Relaxed surfaces of Zn3Ga4Tl2S12 (I-4)

Miller indices refer to the conventional cell with roughly a = 5.3 Å, c = 32.7 Å. A slab's termination, or an adsorbate's site, needn't be the most stable one. Unless it was free, the lattice is the bulk crystal's, which may come from another functional.

A (001) slab (8 Ga, 24 S, 4 Tl and 6 Zn atoms), relaxed in r2SCAN+rVV10 with the first 16 atoms held:
42
Lattice="5.2873 0 0 0 10.5746 0 0 0 30.7793" pbc="T T F"
Tl 2.644 0 12.782
Tl 2.644 5.287 12.782
S 1.165 1.429 14.263
S 4.122 3.858 14.263
S 1.165 6.717 14.263
S 4.122 9.145 14.263
Ga 0 0 15.611
Zn 2.644 2.644 15.609
Ga 0 5.287 15.611
Zn 2.644 7.931 15.609
S 3.938 1.251 16.968
S 1.349 4.036 16.968
S 3.938 6.538 16.968
S 1.349 9.323 16.968
Ga 0 2.644 18.181
Ga 0 7.931 18.181
Tl 3.427 0.71 6.976
S 1.12 1.555 8.532
S 4.168 8.963 8.509
S 1.878 6.018 8.849
S 3.375 4.521 8.87
Zn 0.037 10.503 9.805
Ga 2.363 2.664 10.043
Ga 2.88 7.911 9.995
Zn 5.282 5.285 10.217
S 3.977 1.455 11.144
S 1.3 9.065 11.199
S 4.214 6.854 11.531
S 1.037 3.717 11.563
S 1.34 1.257 19.33
S 3.947 9.294 19.355
S 1.405 6.679 19.509
S 3.928 3.891 19.557
Zn 0.009 10.56 20.728
Ga 2.479 2.581 20.769
Ga 2.802 7.962 20.81
Zn 0.044 5.333 20.892
S 3.398 0.752 22.075
S 1.891 9.82 22.092
S 1.242 3.794 22.194
S 4.105 6.811 22.208
Tl 3.496 4.547 23.831

A (001) slab (16 Ga, 48 S, 8 Tl and 12 Zn atoms), relaxed in r2SCAN+rVV10 with the first 46 atoms held:
84
Lattice="5.2873 0 0 0 10.5746 0 0 0 47.1587" pbc="T T F"
Ga 0 0 15.611
Zn 2.644 2.644 15.609
Ga 0 5.287 15.611
Zn 2.644 7.931 15.609
S 3.938 1.251 16.968
S 1.349 4.036 16.968
S 3.938 6.538 16.968
S 1.349 9.323 16.968
Ga 0 2.644 18.181
Ga 0 7.931 18.181
S 1.392 1.294 19.394
S 3.895 3.993 19.394
S 1.392 6.582 19.394
S 3.895 9.28 19.394
Zn 0 0 20.752
Ga 2.644 2.644 20.75
Zn 0 5.287 20.752
Ga 2.644 7.931 20.75
S 4.073 1.478 22.098
S 1.214 3.809 22.098
S 4.073 6.765 22.098
S 1.214 9.096 22.098
Tl 2.644 0 23.579
Tl 2.644 5.287 23.579
S 1.143 1.452 25.022
S 4.145 3.835 25.022
S 1.143 6.74 25.022
S 4.145 9.122 25.022
Ga 0 0 26.37
Zn 2.644 2.644 26.37
Ga 0 5.287 26.37
Zn 2.644 7.931 26.37
S 3.835 1.143 27.719
S 1.452 4.145 27.719
S 3.835 6.43 27.719
S 1.452 9.432 27.719
Tl 0 2.644 29.161
Tl 0 7.931 29.161
S 1.478 1.214 30.643
S 3.809 4.073 30.643
S 1.478 6.501 30.643
S 3.809 9.36 30.643
Zn 0 0 31.988
Ga 2.644 2.644 31.99
Zn 0 5.287 31.988
Ga 2.644 7.931 31.99
Tl 3.438 0.716 6.964
S 1.128 1.56 8.518
S 4.168 8.963 8.496
S 1.879 6.021 8.84
S 3.378 4.529 8.861
Zn 0.047 10.502 9.782
Ga 2.364 2.677 10.031
Ga 2.883 7.908 9.984
Zn 5.284 5.29 10.216
S 3.991 1.47 11.116
S 1.3 9.063 11.182
S 4.213 6.856 11.528
S 1.041 3.722 11.558
Tl 2.659 0.008 12.731
Tl 2.642 5.294 12.789
S 1.176 1.411 14.251
S 4.114 3.854 14.276
S 1.167 6.725 14.277
S 4.116 9.162 14.254
S 4.024 6.681 33.333
S 1.261 9.181 33.335
S 3.966 1.397 33.366
S 1.322 3.889 33.363
Ga 2.537 0.054 34.554
Ga 2.745 5.236 34.554
S 1.356 6.601 35.704
S 3.928 9.237 35.68
S 4.098 3.991 35.905
S 1.234 1.291 35.956
Zn 2.652 7.916 37.07
Ga 5.08 10.518 37.14
Ga 0.195 5.314 37.18
Zn 2.689 2.694 37.292
S 4.538 7.174 38.424
S 0.749 8.686 38.405
S 3.862 1.142 38.592
S 1.479 4.177 38.605
Tl 0.843 1.902 40.214
